Relaxed crystal structures

CrAg (P4/nmm), relaxed in r2SCAN:
{"group": "P4/nmm", "origin": 2, "cell": {"a": 3.109, "c": 6.703}, "sites": [["Cr", "2c", 0.25, 0.25, 0.0991], ["Ag", "2c", 0.25, 0.25, 0.6347]]}

CrAg (P4/mmm), relaxed in r2SCAN:
{"group": "P4/mmm", "cell": {"a": 2.819, "c": 4.098}, "sites": [["Cr", "1a", 0, 0, 0], ["Ag", "1d", 0.5, 0.5, 0.5]]}

CrAg (P4/mmm), no spin, relaxed in r2SCAN:
{"group": "P4/mmm", "cell": {"a": 2.568, "c": 4.33}, "sites": [["Cr", "1a", 0, 0, 0], ["Ag", "1d", 0.5, 0.5, 0.5]]}

CrAg (C2/m), relaxed in r2SCAN:
{"group": "C2/m", "cell": {"a": 4.63, "b": 3.036, "c": 9.359, "beta": 101.72}, "sites": [["Cr", "4i", 0.2063, 0, 0.3873], ["Ag", "4i", 0.2621, 0, 0.8677]]}

CrAg (P4/nmm), relaxed in r2SCAN:
{"group": "P4/nmm", "origin": 2, "cell": {"a": 2.958, "c": 69.81}, "sites": [["Cr", "2c", 0.25, 0.25, 0.0106], ["Cr", "2c", 0.25, 0.25, 0.9682], ["Cr", "2c", 0.25, 0.25, 0.053], ["Cr", "2c", 0.25, 0.25, 0.9257], ["Cr", "2c", 0.25, 0.25, 0.0955], ["Cr", "2c", 0.25, 0.25, 0.8833], ["Cr", "2c", 0.25, 0.25, 0.138], ["Cr", "2c", 0.25, 0.25, 0.8408], ["Cr", "2c", 0.25, 0.25, 0.1807], ["Cr", "2c", 0.25, 0.25, 0.7987], ["Ag", "2c", 0.25, 0.25, 0.229], ["Ag", "2c", 0.25, 0.25, 0.7426], ["Ag", "2c", 0.25, 0.25, 0.286], ["Ag", "2c", 0.25, 0.25, 0.6855], ["Ag", "2c", 0.25, 0.25, 0.3431], ["Ag", "2c", 0.25, 0.25, 0.6284], ["Ag", "2c", 0.25, 0.25, 0.4001], ["Ag", "2c", 0.25, 0.25, 0.5713], ["Ag", "2c", 0.25, 0.25, 0.4572], ["Ag", "2c", 0.25, 0.25, 0.5143]]}

CrAg (P4/nmm), relaxed in r2SCAN:
{"group": "P4/nmm", "origin": 2, "cell": {"a": 2.957, "c": 83.696}, "sites": [["Cr", "2c", 0.25, 0.25, 0.0088], ["Cr", "2c", 0.25, 0.25, 0.0442], ["Cr", "2c", 0.25, 0.25, 0.0796], ["Cr", "2c", 0.25, 0.25, 0.115], ["Cr", "2c", 0.25, 0.25, 0.1505], ["Cr", "2c", 0.25, 0.25, 0.1861], ["Cr", "2c", 0.25, 0.25, 0.7967], ["Cr", "2c", 0.25, 0.25, 0.8318], ["Cr", "2c", 0.25, 0.25, 0.8673], ["Cr", "2c", 0.25, 0.25, 0.9027], ["Cr", "2c", 0.25, 0.25, 0.9381], ["Cr", "2c", 0.25, 0.25, 0.9735], ["Ag", "2c", 0.25, 0.25, 0.2264], ["Ag", "2c", 0.25, 0.25, 0.2739], ["Ag", "2c", 0.25, 0.25, 0.3215], ["Ag", "2c", 0.25, 0.25, 0.3691], ["Ag", "2c", 0.25, 0.25, 0.4167], ["Ag", "2c", 0.25, 0.25, 0.4643], ["Ag", "2c", 0.25, 0.25, 0.5119], ["Ag", "2c", 0.25, 0.25, 0.5595], ["Ag", "2c", 0.25, 0.25, 0.6071], ["Ag", "2c", 0.25, 0.25, 0.6547], ["Ag", "2c", 0.25, 0.25, 0.7023], ["Ag", "2c", 0.25, 0.25, 0.7499]]}
